Relaxed point defects in Sc2TiO5 (Cmc21)

Each is one defect in a periodic cell, named by the atoms that it adds and removes. Nearby atoms may have rearranged, and its site needn't be the most stable one. Unless it was free, the lattice is the bulk crystal's, which may come from another functional.

Cr in place of one Ti atom (CrO100Sc40Ti19, charge -1, atomic moments summing to 2.7 μB), relaxed in r2SCAN:
160
Lattice="-5.7659 5.0704 10.2424 -7.6879 0 -10.2424 -3.8439 -10.1408 10.2424" pbc="T T T"
O -7.688 0.382 -8.38
O -7.692 0.569 -5.603
O -9.611 -2.026 -5.155
Sc -7.687 -1.322 -5.071
Ti -9.604 -3.708 -3.862
Cr -7.689 1.423 -3.87
O -7.689 -3.218 -3.755
O -9.663 1.88 -3.764
O -9.608 -5.449 -3.251
O -3.832 -0.386 -3.253
O -7.686 -0.403 -3.232
O -9.617 -2.755 -2.001
O -5.763 -2.757 -2.002
O -11.547 2.315 -1.984
O -7.69 2.33 -1.981
Sc -9.608 -7.033 -1.917
Sc -11.53 -1.965 -1.918
Sc -3.848 -1.968 -1.922
Sc -7.69 -1.918 -1.948
O -9.606 -5.613 -0.464
O -11.536 -0.545 -0.459
O -3.84 -0.545 -0.465
O -7.688 -0.543 -0.44
Sc -11.528 -8.748 0.004
O -9.605 -8.116 -0.037
Sc -9.603 -3.674 -0.004
Sc -5.776 -3.675 -0.008
O -11.53 -3.046 -0.031
O -7.689 -3.044 -0.02
O -3.851 -3.048 -0.034
Sc -11.542 1.395 0.005
Sc -7.691 1.396 -0.012
Sc -3.84 1.394 0.001
O -9.618 2.018 -0.03
O -5.762 2.019 -0.029
Ti -9.611 -6.424 1.262
Ti -11.53 -1.352 1.263
Ti -7.685 -1.351 1.264
Ti -3.843 -1.355 1.257
Ti -13.459 3.719 1.262
Ti -9.614 3.714 1.251
O -11.528 -6.936 1.356
O -7.686 -6.943 1.358
O -9.612 -1.87 1.37
O -5.763 -1.873 1.367
O -1.927 -1.873 1.363
O -11.536 3.201 1.36
O -7.69 3.203 1.359
O -9.607 -4.689 1.873
O -5.768 -4.692 1.87
O -11.538 0.379 1.878
O -7.688 0.381 1.881
O -3.843 0.378 1.87
O -9.604 -7.38 3.121
O -11.531 -2.32 3.125
O -7.684 -2.322 3.13
O -3.841 -2.314 3.121
O -13.456 2.761 3.11
O -9.616 2.758 3.116
O -5.772 2.757 3.117
Sc -11.53 -8.184 3.231
Sc -7.684 -8.171 3.203
Sc -13.453 -3.101 3.207
Sc -9.606 -3.103 3.206
Sc -5.76 -3.1 3.203
Sc -1.912 -3.091 3.213
Sc -11.544 1.982 3.211
Sc -7.695 1.973 3.199
Sc -3.847 1.973 3.204
O -7.671 -9.595 4.649
O -3.867 0.545 4.65
O -13.462 -4.523 4.659
O -9.607 -4.525 4.66
O -5.763 -4.522 4.657
O -1.924 -4.522 4.655
O -11.536 0.546 4.653
O -7.692 0.548 4.656
O -11.531 -7.063 5.109
O -7.673 -7.084 5.068
Sc -13.457 -6.471 5.134
Sc -9.605 -6.472 5.133
Sc -5.76 -6.46 5.123
O -13.451 -2.018 5.083
O -9.608 -2.021 5.085
O -5.766 -2.023 5.083
Sc -11.528 -1.388 5.124
Sc -7.686 -1.388 5.122
Sc -3.841 -1.387 5.124
O -11.531 3.043 5.086
O -7.691 3.049 5.078
Sc -9.613 3.682 5.121
Ti -7.705 -8.784 6.378
Ti -13.46 -3.718 6.378
Ti -9.607 -3.72 6.378
Ti -5.76 -3.712 6.379
Ti -11.54 1.361 6.377
Ti -7.687 1.362 6.377
Ti -3.83 1.356 6.378
O -9.558 -8.262 6.479
O -5.753 -8.247 6.488
O -15.377 -3.19 6.484
O -11.531 -3.201 6.484
O -7.684 -3.195 6.486
O -3.845 -3.196 6.486
O -9.61 1.874 6.483
O -5.781 1.891 6.485
O -13.467 -5.444 6.999
O -9.594 -5.446 6.999
O -5.76 -5.444 6.994
O -11.529 -0.382 6.99
O -7.684 -0.378 6.992
O -3.853 -0.387 6.991
O -3.839 -7.818 8.246
O -9.608 -2.751 8.242
O -5.767 -2.752 8.245
O -13.453 -2.75 8.242
O -7.694 2.315 8.248
O -7.676 -7.824 8.258
Sc -13.453 -7.057 8.314
Sc -9.616 -7.056 8.314
Sc -5.763 -7.036 8.328
Sc -11.53 -1.968 8.32
Sc -7.687 -1.965 8.322
Sc -5.772 3.103 8.324
O -13.461 -5.62 9.774
O -9.608 -5.62 9.776
O -5.76 -5.612 9.781
O -11.534 -0.547 9.775
O -7.689 -0.545 9.779
O -5.771 4.528 9.776
O -5.76 -8.116 10.211
Sc -13.452 -3.683 10.239
Sc -9.607 -3.683 10.239
Sc -5.762 -3.678 10.245
O -11.53 -3.05 10.201
O -7.686 -3.048 10.204
Sc -7.696 1.394 10.247
O -5.776 2.022 10.208
Ti -9.608 -6.428 11.495
Ti -5.757 -6.426 11.506
Ti -11.533 -1.354 11.497
Ti -7.688 -1.352 11.501
O -7.685 -6.941 11.604
O -9.609 -1.872 11.601
O -5.767 -1.872 11.608
O -13.454 -4.691 12.107
O -9.607 -4.69 12.11
O -5.763 -4.688 12.116
O -7.687 0.379 12.117
O -5.768 -7.38 13.364
Sc -9.607 -3.1 13.442
O -11.526 -2.314 13.358
O -7.686 -2.315 13.363
O -9.615 -4.518 14.898
O -7.701 -7.085 15.312
O -9.603 -2.017 15.319
Sc -9.616 -6.458 15.364
Sc -7.685 -1.385 15.366
Ti -9.618 -3.707 16.621
O -9.613 -5.441 17.235

Cr in place of one Ti atom (CrO100Sc40Ti19, charge +1, atomic moments summing to 1 μB), loosely relaxed in r2SCAN:
160
Lattice="-5.7659 5.0704 10.2424 -7.6879 0 -10.2424 -3.8439 -10.1408 10.2424" pbc="T T T"
O -7.693 0.387 -8.353
O -7.689 0.591 -5.529
O -9.607 -2.004 -5.155
Sc -7.685 -1.409 -5.125
Ti -9.616 -3.705 -3.853
Cr -7.689 1.355 -3.923
O -7.689 -3.145 -3.754
O -9.434 1.826 -3.776
O -7.684 -0.272 -3.256
O -9.602 -5.436 -3.244
O -3.835 -0.381 -3.243
O -9.606 -2.731 -1.997
O -5.767 -2.731 -1.997
O -11.484 2.313 -2.038
O -7.686 2.313 -1.966
Sc -9.616 -7.03 -1.916
Sc -11.539 -1.969 -1.908
Sc -3.834 -1.968 -1.908
Sc -7.685 -1.944 -1.895
O -9.606 -5.606 -0.468
O -11.529 -0.542 -0.461
O -7.684 -0.534 -0.456
O -3.846 -0.545 -0.461
Sc -11.541 -8.74 -0.005
O -9.619 -8.109 -0.041
Sc -9.608 -3.668 0.002
Sc -5.762 -3.675 0.002
O -11.533 -3.043 -0.033
O -7.684 -3.032 -0.047
O -3.835 -3.048 -0.039
Sc -11.514 1.391 0.005
Sc -7.685 1.399 0.011
Sc -3.858 1.39 0.003
O -9.605 2.037 -0.022
O -5.766 2.036 -0.022
Ti -9.606 -6.413 1.248
Ti -11.532 -1.351 1.264
Ti -3.839 -1.357 1.259
Ti -7.682 -1.347 1.271
Ti -13.448 3.722 1.26
Ti -9.603 3.719 1.269
O -11.539 -6.937 1.354
O -7.696 -6.942 1.365
O -9.608 -1.868 1.365
O -5.761 -1.873 1.366
O -1.911 -1.872 1.363
O -11.529 3.205 1.372
O -7.681 3.205 1.383
O -9.609 -4.682 1.87
O -5.772 -4.685 1.872
O -11.527 0.387 1.873
O -7.68 0.382 1.885
O -3.839 0.379 1.871
O -9.613 -7.37 3.12
O -11.535 -2.303 3.126
O -7.685 -2.311 3.124
O -3.84 -2.314 3.125
O -13.45 2.77 3.136
O -9.603 2.759 3.133
O -5.75 2.759 3.141
Sc -7.703 -8.173 3.206
Sc -11.535 -8.129 3.169
Sc -13.46 -3.086 3.203
Sc -9.612 -3.089 3.203
Sc -5.764 -3.102 3.206
Sc -1.921 -3.099 3.202
Sc -11.523 1.975 3.203
Sc -7.679 1.975 3.212
Sc -3.834 1.963 3.204
O -7.714 -9.595 4.662
O -13.464 -4.508 4.654
O -9.615 -4.51 4.656
O -5.781 -4.524 4.661
O -1.921 -4.508 4.666
O -3.83 0.544 4.663
O -11.547 0.564 4.665
O -7.697 0.552 4.667
O -11.534 -7.077 5.056
O -7.721 -7.114 5.13
Sc -5.785 -6.457 5.123
Sc -13.437 -6.433 5.11
Sc -9.63 -6.434 5.113
O -13.46 -2.014 5.091
O -9.614 -2.016 5.091
O -5.77 -2.025 5.09
Sc -11.536 -1.377 5.125
Sc -7.692 -1.389 5.124
Sc -3.847 -1.397 5.121
O -11.528 3.068 5.089
O -7.669 3.054 5.1
Sc -9.6 3.678 5.122
Ti -7.636 -8.798 6.385
Ti -13.449 -3.704 6.383
Ti -9.615 -3.707 6.385
Ti -5.773 -3.716 6.385
Ti -3.903 1.343 6.387
Ti -11.539 1.365 6.387
Ti -7.712 1.352 6.386
O -9.782 -8.312 6.466
O -5.775 -8.296 6.484
O -15.377 -3.19 6.488
O -11.536 -3.184 6.486
O -7.692 -3.195 6.489
O -3.843 -3.194 6.489
O -5.758 1.849 6.489
O -9.614 1.877 6.489
O -5.774 -5.455 6.992
O -13.432 -5.449 6.984
O -9.628 -5.45 6.987
O -11.544 -0.363 7
O -7.698 -0.376 6.998
O -3.849 -0.381 6.998
O -7.733 -7.83 8.203
O -3.858 -7.815 8.236
O -13.46 -2.75 8.242
O -9.618 -2.753 8.245
O -5.773 -2.755 8.245
O -7.669 2.328 8.239
Sc -13.409 -7.02 8.337
Sc -9.65 -7.02 8.338
Sc -5.785 -7.035 8.325
Sc -11.538 -1.961 8.329
Sc -7.696 -1.967 8.331
Sc -5.744 3.109 8.33
O -13.44 -5.609 9.785
O -9.619 -5.608 9.787
O -5.783 -5.611 9.773
O -11.538 -0.541 9.782
O -7.693 -0.541 9.781
O -5.757 4.533 9.784
O -5.781 -8.114 10.189
Sc -13.46 -3.672 10.245
Sc -5.771 -3.672 10.246
O -11.539 -3.039 10.21
O -7.694 -3.039 10.212
Sc -7.675 1.395 10.243
O -5.747 2.032 10.196
Sc -9.617 -3.67 10.251
Ti -9.605 -6.419 11.512
Ti -5.777 -6.413 11.493
Ti -11.54 -1.349 11.503
Ti -7.696 -1.35 11.504
O -7.687 -6.942 11.611
O -9.621 -1.867 11.615
O -5.77 -1.867 11.608
O -13.461 -4.686 12.118
O -9.607 -4.684 12.122
O -5.77 -4.684 12.114
O -7.681 0.387 12.114
O -5.77 -7.374 13.362
O -11.551 -2.31 13.38
O -7.697 -2.302 13.372
Sc -9.619 -3.092 13.452
O -9.597 -4.522 14.905
O -9.624 -2.02 15.342
O -7.655 -7.116 15.373
Sc -9.59 -6.458 15.367
Sc -7.695 -1.377 15.367
Ti -9.588 -3.716 16.624
O -9.585 -5.452 17.238

Fe in place of one Ti atom (FeO50Sc20Ti9, charge +2), loosely relaxed in r2SCAN:
80
Lattice="0 -10.1408 0 0 0 10.2424 -9.6099 -5.0704 0" pbc="T T T"
Ti -7.673 -11.485 1.246
Ti -3.848 -11.497 1.25
Ti -5.744 -6.428 1.249
Ti -1.921 -6.413 1.247
Ti -9.6 -6.426 1.264
O -9.603 -12.01 1.358
O -5.766 -12.018 1.357
O -7.679 -6.95 1.357
O -3.832 -6.947 1.357
O -1.919 -1.88 1.357
O -9.598 -14.834 1.897
O -7.67 -9.752 1.856
O -3.826 -9.763 1.858
O -5.772 -4.694 1.857
O -1.928 -4.679 1.855
O -7.687 -12.434 3.127
O -9.604 -7.364 3.128
O -5.739 -7.393 3.129
O -1.914 -7.361 3.124
O -3.86 -2.32 3.13
Sc -9.607 -13.203 3.16
Sc -7.666 -8.168 3.181
Sc -3.82 -8.188 3.194
Sc -5.779 -3.118 3.192
Sc -1.931 -3.099 3.185
O -7.724 -9.57 4.657
O -3.846 -9.604 4.653
O -0.024 -9.552 4.709
O -5.758 -4.536 4.652
O -1.878 -4.503 4.657
O -9.605 -12.183 5.091
Sc -7.698 -11.499 5.095
Sc -3.853 -11.535 5.097
O -7.677 -7.075 5.088
O -3.8 -7.134 5.149
Sc -9.605 -6.484 5.08
Sc -5.744 -6.468 5.095
Sc -1.902 -6.432 5.098
O -1.923 -2.004 5.09
O -5.801 -12.204 5.151
Fe -9.607 -13.844 6.308
O -7.911 -13.366 6.446
Ti -7.72 -8.779 6.387
Ti -3.96 -8.811 6.383
O -1.706 -8.293 6.45
Ti -5.628 -3.741 6.382
Ti -1.873 -3.707 6.385
O -5.777 -8.315 6.475
O -9.602 -8.195 6.484
O -3.82 -3.248 6.473
O -7.728 -10.512 6.978
O -3.87 -10.54 6.977
O -5.727 -5.473 6.975
O -1.862 -5.44 6.977
O -9.602 -5.303 6.977
O -9.604 -12.93 8.218
O -5.817 -12.916 8.153
O -7.677 -7.789 8.224
O -3.783 -7.845 8.158
O -1.918 -2.719 8.224
Sc -7.725 -12.086 8.327
Sc -3.855 -12.104 8.328
Sc -5.739 -7.034 8.328
Sc -1.872 -7.016 8.324
Sc -9.602 -7.018 8.361
O -7.69 -10.675 9.767
O -3.843 -10.692 9.771
O -9.606 -5.602 9.783
O -5.749 -5.622 9.771
O -1.906 -5.605 9.766
Sc -9.604 -13.814 10.24
O -7.688 -13.169 10.19
Sc -3.819 -8.758 10.237
Sc -7.669 -8.736 10.234
O -9.603 -8.098 10.175
O -5.738 -8.119 10.174
O -1.91 -8.099 10.191
Sc -5.78 -3.688 10.238
Sc -1.928 -3.667 10.233
O -3.86 -3.048 10.173

Fe in place of one Ti atom (FeO50Sc20Ti9, charge +4, atomic moments summing to 3.8 μB), loosely relaxed in r2SCAN:
80
Lattice="0 -10.1408 0 0 0 10.2424 -9.6099 -5.0704 0" pbc="T T T"
Sc -9.605 -13.833 -0.001
Ti -1.921 -6.452 1.245
Ti -7.683 -11.531 1.255
Ti -3.842 -11.523 1.266
Ti -5.761 -6.458 1.267
Ti 0 -1.355 1.283
O -5.775 -12.043 1.359
O -7.685 -6.969 1.366
O -3.829 -6.971 1.356
O -0.001 -6.974 1.359
O -1.917 -1.895 1.364
O -9.608 -14.833 1.907
O -7.692 -9.781 1.855
O -3.832 -9.781 1.858
O -5.781 -4.712 1.859
O -1.916 -4.71 1.859
O -7.701 -12.419 3.128
O -5.759 -7.387 3.116
O -1.91 -7.362 3.143
O -3.85 -2.324 3.114
O -0.001 -2.286 3.131
Sc -9.609 -13.234 3.186
Sc -7.696 -8.177 3.192
Sc -3.835 -8.198 3.191
Sc -5.769 -3.121 3.194
Sc -1.911 -3.112 3.198
O -3.9 -9.609 4.642
O -5.694 -4.545 4.64
O -9.581 -14.594 4.739
O -7.732 -9.59 4.656
O -1.848 -4.533 4.658
O -5.776 -12.204 5.105
Sc -7.67 -11.521 5.123
Sc -3.852 -11.534 5.099
O -7.691 -7.097 5.083
O -3.833 -7.137 5.113
Sc -5.755 -6.472 5.105
Sc -1.929 -6.467 5.127
O -1.921 -2.026 5.082
Sc -0.003 -1.365 5.119
O -9.601 -12.212 5.201
Fe -9.608 -13.782 6.367
Ti -3.89 -8.804 6.381
Ti -7.708 -8.749 6.392
Ti -5.708 -3.717 6.367
Ti -1.9 -3.683 6.383
O -7.734 -13.364 6.457
O -5.773 -8.28 6.478
O -1.872 -8.296 6.454
O -9.606 -8.182 6.489
O -3.831 -3.21 6.476
O -7.692 -10.501 6.991
O -3.85 -10.539 6.977
O -5.762 -5.458 6.976
O -1.923 -5.432 6.994
O -0.033 -0.228 7
O -9.608 -12.933 8.163
O -5.782 -12.924 8.203
O -3.829 -7.853 8.208
O -7.69 -7.814 8.231
O -1.913 -2.747 8.231
Sc -7.695 -12.111 8.307
Sc -3.851 -12.109 8.317
Sc -1.914 -7.051 8.3
Sc -5.75 -7.037 8.316
Sc -0.002 -1.919 8.343
O -7.717 -10.683 9.764
O -3.857 -10.708 9.774
O -9.599 -5.612 9.801
O -5.768 -5.632 9.769
O -1.92 -5.618 9.768
O -7.688 -13.172 10.185
Sc -3.831 -8.774 10.222
Sc -7.689 -8.745 10.218
O -9.605 -8.094 10.184
O -5.755 -8.112 10.199
O -1.91 -8.112 10.177
Sc -5.766 -3.698 10.224
Sc -1.913 -3.676 10.223
O -3.845 -3.049 10.196

Fe in place of one Ti atom (FeO50Sc20Ti9, charge +1, atomic moments summing to 2.9 μB), loosely relaxed in r2SCAN:
80
Lattice="0 -10.1408 0 0 0 10.2424 -9.6099 -5.0704 0" pbc="T T T"
Sc -9.609 -13.831 0.012
Ti -7.684 -11.49 1.245
Ti -1.917 -6.419 1.245
Ti -3.845 -11.507 1.251
Ti -9.604 -6.439 1.27
Ti -5.754 -6.435 1.252
O -9.608 -12.026 1.362
O -5.778 -12.025 1.357
O -7.686 -6.954 1.36
O -3.828 -6.955 1.358
O -1.919 -1.884 1.36
O -9.608 -14.834 1.899
O -7.686 -9.761 1.86
O -3.826 -9.773 1.86
O -5.779 -4.702 1.86
O -1.919 -4.691 1.86
O -7.704 -12.443 3.138
O -9.608 -7.361 3.138
O -5.753 -7.405 3.119
O -1.904 -7.372 3.138
O -3.853 -2.335 3.118
Sc -7.683 -8.175 3.2
Sc -3.828 -8.186 3.195
Sc 0.001 -8.16 3.184
Sc -5.779 -3.114 3.196
Sc -1.923 -3.105 3.199
O -3.855 -9.611 4.648
O -5.757 -4.54 4.647
O -7.74 -9.593 4.659
O -0.002 -9.53 4.731
O -1.873 -4.522 4.658
O -5.779 -12.183 5.098
Sc -7.676 -11.527 5.122
Sc -3.85 -11.55 5.107
O -7.686 -7.081 5.08
O -3.827 -7.114 5.099
Sc -5.755 -6.479 5.107
Sc -1.93 -6.456 5.122
Sc -9.608 -6.45 5.125
O -1.92 -2.012 5.08
O -9.608 -12.21 5.196
Ti -7.694 -8.777 6.378
Ti -3.864 -8.822 6.369
Fe -0.002 -8.724 6.361
Ti -5.752 -3.751 6.37
Ti -1.918 -3.706 6.379
O -7.735 -13.383 6.46
O -5.772 -8.29 6.473
O -1.869 -8.312 6.461
O -9.608 -8.194 6.49
O -3.837 -3.218 6.472
O -7.686 -10.515 6.986
O -3.859 -10.54 6.983
O -5.748 -5.47 6.983
O -1.92 -5.445 6.986
O -9.608 -5.293 7.007
O -9.607 -12.921 8.148
O -5.782 -12.912 8.207
O -7.688 -7.808 8.239
O -3.823 -7.841 8.206
O -1.917 -2.738 8.238
Sc -7.687 -12.11 8.306
Sc -3.851 -12.122 8.32
Sc -5.753 -7.051 8.32
Sc -9.608 -7.012 8.344
Sc -1.918 -7.039 8.307
O -7.704 -10.691 9.768
O -3.851 -10.701 9.774
O -9.604 -5.612 9.796
O -5.748 -5.63 9.775
O -1.897 -5.62 9.768
O -7.699 -13.187 10.177
Sc -3.83 -8.763 10.234
Sc -7.681 -8.749 10.233
O -9.608 -8.102 10.187
O -5.753 -8.13 10.192
O -1.908 -8.117 10.176
Sc -5.777 -3.692 10.234
Sc -1.925 -3.678 10.233
O -3.853 -3.06 10.192

Ni in place of one Sc atom (NiO50Sc19Ti10, charge +3), loosely relaxed in r2SCAN:
80
Lattice="0 -10.1408 0 0 0 10.2424 -9.6099 -5.0704 0" pbc="T T T"
Sc -3.84 -8.786 0.016
Sc -5.767 -3.714 0.016
Sc 0.001 -8.718 0.082
Ti -9.606 -6.636 1.212
Ti -7.6 -11.482 1.251
Ti -3.83 -11.518 1.282
Ti -5.773 -6.448 1.281
Ti -2.004 -6.411 1.252
O -9.607 -12.054 1.44
O -5.777 -12.023 1.405
O -7.682 -6.993 1.369
O -3.828 -6.954 1.406
O -1.925 -1.923 1.369
O -7.661 -9.764 1.862
O -3.811 -9.787 1.892
O -5.796 -4.717 1.892
O -1.948 -4.693 1.862
O -0.003 -9.817 1.958
O -7.779 -12.394 3.141
O -5.737 -7.439 3.132
O -1.827 -7.323 3.14
O -3.871 -2.365 3.132
O 0 -2.326 3.101
Ni -9.608 -12.635 3.179
Sc -7.647 -8.217 3.21
Sc -3.82 -8.215 3.227
Sc -5.789 -3.145 3.227
Sc -1.962 -3.147 3.21
O -9.607 -14.445 3.281
O -7.763 -9.623 4.681
O -3.809 -9.6 4.687
O -1.845 -4.553 4.681
O -5.799 -4.529 4.687
O -9.608 -12.462 5.031
O -5.788 -12.167 5.085
Sc -3.856 -11.54 5.119
O -7.678 -7.098 5.059
O -3.819 -7.097 5.082
Sc -9.609 -6.577 5.079
Sc -5.751 -6.47 5.119
O -1.93 -2.029 5.06
Sc -7.67 -11.554 5.176
Sc -1.936 -6.483 5.175
Ti -7.68 -8.785 6.384
Ti -3.864 -8.808 6.412
Ti -5.747 -3.737 6.413
Ti -1.932 -3.714 6.385
O -7.701 -13.324 6.542
O -5.775 -8.286 6.487
O -1.908 -8.252 6.542
O -9.609 -8.172 6.453
O -3.833 -3.216 6.487
Ti -0.001 -8.642 6.624
O 0.001 -0.29 6.751
O -7.73 -10.519 7.011
O -3.858 -10.53 7.005
O -5.749 -5.46 7.005
O -1.883 -5.449 7.011
O -7.715 -7.793 8.249
O -1.89 -2.723 8.247
O -9.608 -12.898 8.309
O -5.749 -12.904 8.257
Sc -3.838 -12.106 8.339
O -3.856 -7.835 8.257
Sc -9.608 -6.965 8.304
Sc -5.767 -7.037 8.339
Sc -7.613 -12.088 8.362
Sc -1.993 -7.018 8.362
O -7.686 -10.682 9.789
O -3.845 -10.712 9.807
O -5.755 -5.642 9.808
O -1.913 -5.613 9.79
O -9.609 -5.593 9.864
O -7.692 -13.177 10.226
Sc -7.647 -8.751 10.227
O -9.609 -8.103 10.211
O -5.747 -8.134 10.217
O -1.916 -8.107 10.227
Sc -1.96 -3.681 10.227
O -3.859 -3.063 10.216

Ni in place of one Sc atom (NiO50Sc19Ti10, charge -3), relaxed in r2SCAN:
80
Lattice="0 -10.1408 0 0 0 10.2424 -9.6099 -5.0704 0" pbc="T T T"
Sc -7.707 -8.807 0.006
O -1.946 -8.136 -0.001
Sc -5.77 -3.681 0.003
Sc -0.009 -8.737 0.122
O -0.069 -6.73 1.139
Ti -3.876 -11.516 1.25
Ti -5.78 -6.443 1.237
Ti -0.014 -1.38 1.226
Ti -7.781 -11.588 1.32
O -7.688 -6.972 1.339
O -3.926 -6.993 1.319
Ti -1.897 -6.438 1.31
O -5.753 -12.077 1.35
O -1.963 -1.88 1.353
O -1.946 -4.647 1.842
O -9.534 -14.939 1.911
O -3.884 -9.775 1.865
O -7.737 -9.742 1.867
O -5.732 -4.712 1.862
Ni -8.674 -13.647 2.853
O -5.782 -7.395 3.136
O -2.03 -7.227 3.078
O -0.013 -2.352 3.112
O -3.873 -2.324 3.133
O -7.623 -12.179 3.222
Sc -7.709 -8.196 3.18
Sc -3.843 -8.146 3.178
Sc -5.825 -3.092 3.203
Sc -1.933 -3.093 3.182
O -9.426 -14.546 4.627
O -3.858 -9.593 4.637
O -1.919 -4.518 4.638
O -7.69 -9.573 4.68
O -5.745 -4.523 4.656
Sc -1.878 -6.492 5.034
O -1.918 -1.981 5.049
O -5.763 -12.17 5.13
Sc -3.846 -11.53 5.114
O -7.706 -7.06 5.08
O -3.852 -7.095 5.094
Sc -5.776 -6.462 5.115
Sc -9.605 -6.364 5.067
Sc -7.719 -11.518 5.168
O -0.005 -6.941 5.448
Ti -9.591 -13.796 6.288
Ti -7.704 -8.763 6.389
Ti -3.829 -8.766 6.358
Ti -5.769 -3.7 6.379
Ti -1.919 -3.731 6.364
O -7.652 -13.346 6.518
O -1.956 -8.293 6.457
O -5.774 -8.246 6.477
O -3.833 -3.187 6.471
O -0.014 -3.205 6.47
O -0.059 -0.384 6.938
O -7.638 -10.469 7.038
O -3.854 -10.516 6.976
O -5.756 -5.451 6.987
O -1.982 -5.439 6.976
O -5.754 -12.897 8.24
O -7.706 -7.771 8.216
O -3.845 -7.839 8.237
O -1.933 -2.735 8.217
Sc -3.847 -12.102 8.309
O -0.016 -7.807 8.303
Sc -5.774 -7.047 8.312
Sc -1.912 -7.034 8.335
Sc -0.023 -1.923 8.289
Sc -7.713 -12.109 8.355
O -2.106 -5.613 9.738
O -7.594 -10.711 9.779
O -3.856 -10.691 9.769
O -5.81 -5.619 9.76
O -0.082 -0.526 9.755
O -5.793 -8.146 10.15
O -0.015 -3.082 10.148
O -7.69 -13.226 10.158
Sc -3.866 -8.749 10.24
Sc -1.939 -3.71 10.216
O -3.851 -3.052 10.171

Ni in place of one Sc atom (NiO50Sc19Ti10, atomic moments summing to 2.9 μB), loosely relaxed in r2SCAN:
80
Lattice="0 -10.1408 0 0 0 10.2424 -9.6099 -5.0704 0" pbc="T T T"
Sc -3.783 -8.759 0
Sc -5.821 -3.688 0
Ni -9.607 -13.899 0.074
O -5.789 -12.044 1.337
Ti -7.716 -11.489 1.269
Ti -3.858 -11.514 1.252
O -3.814 -6.973 1.336
Ti -9.602 -6.436 1.257
Ti -5.737 -6.443 1.252
Ti -1.879 -6.418 1.269
O -1.927 -1.877 1.35
O -9.606 -11.938 1.412
O -7.677 -6.946 1.35
O -9.606 -14.803 1.827
O -3.841 -9.78 1.868
O -7.692 -9.749 1.865
O -5.76 -4.71 1.868
O -1.913 -4.679 1.866
O -7.683 -12.457 3.124
O -9.608 -7.356 3.095
O -5.755 -7.397 3.113
O -1.923 -7.388 3.123
O -3.851 -2.326 3.114
Sc -9.608 -13.243 3.192
Sc -7.679 -8.167 3.2
Sc -3.835 -8.186 3.198
Sc -5.771 -3.114 3.198
Sc -1.927 -3.096 3.2
O -9.609 -14.666 4.631
O -7.686 -9.589 4.66
O -3.845 -9.601 4.659
O -5.765 -4.53 4.658
O -1.923 -4.518 4.66
O -9.608 -12.161 5.076
O -5.762 -12.168 5.079
Sc -7.684 -11.532 5.123
Sc -3.844 -11.537 5.127
O -7.685 -7.092 5.075
O -3.842 -7.098 5.078
Sc -5.76 -6.467 5.126
Sc -1.921 -6.461 5.122
Sc -9.607 -6.449 5.112
O -1.919 -2.022 5.075
Ti -7.69 -8.786 6.385
Ti -3.835 -8.793 6.378
Ti -0.001 -8.769 6.376
Ti -5.776 -3.722 6.378
Ti -1.919 -3.715 6.385
O -7.677 -13.341 6.465
O -9.607 -8.255 6.495
O -5.758 -8.268 6.496
O -1.929 -8.271 6.465
O -3.847 -3.197 6.495
O -7.698 -10.518 6.997
O -3.847 -10.527 6.994
O -5.759 -5.456 6.994
O -9.609 -5.444 6.969
O -1.909 -5.447 6.996
O -9.607 -12.889 8.154
O -7.684 -7.804 8.249
O -1.919 -2.734 8.249
O -5.799 -12.908 8.267
Sc -7.73 -12.125 8.332
Sc -3.864 -12.123 8.328
O -3.805 -7.836 8.267
Sc -5.739 -7.052 8.327
Sc -1.873 -7.054 8.332
Sc -9.607 -6.992 8.311
O -7.688 -10.699 9.783
O -3.835 -10.699 9.78
O -5.766 -5.628 9.78
O -1.908 -5.628 9.784
O -9.604 -5.527 9.77
O -7.821 -13.235 10.226
Sc -7.674 -8.745 10.232
O -1.782 -8.166 10.226
O -5.736 -8.15 10.2
O -9.607 -8.047 10.205
Sc -1.931 -3.675 10.232
O -3.867 -3.079 10.201
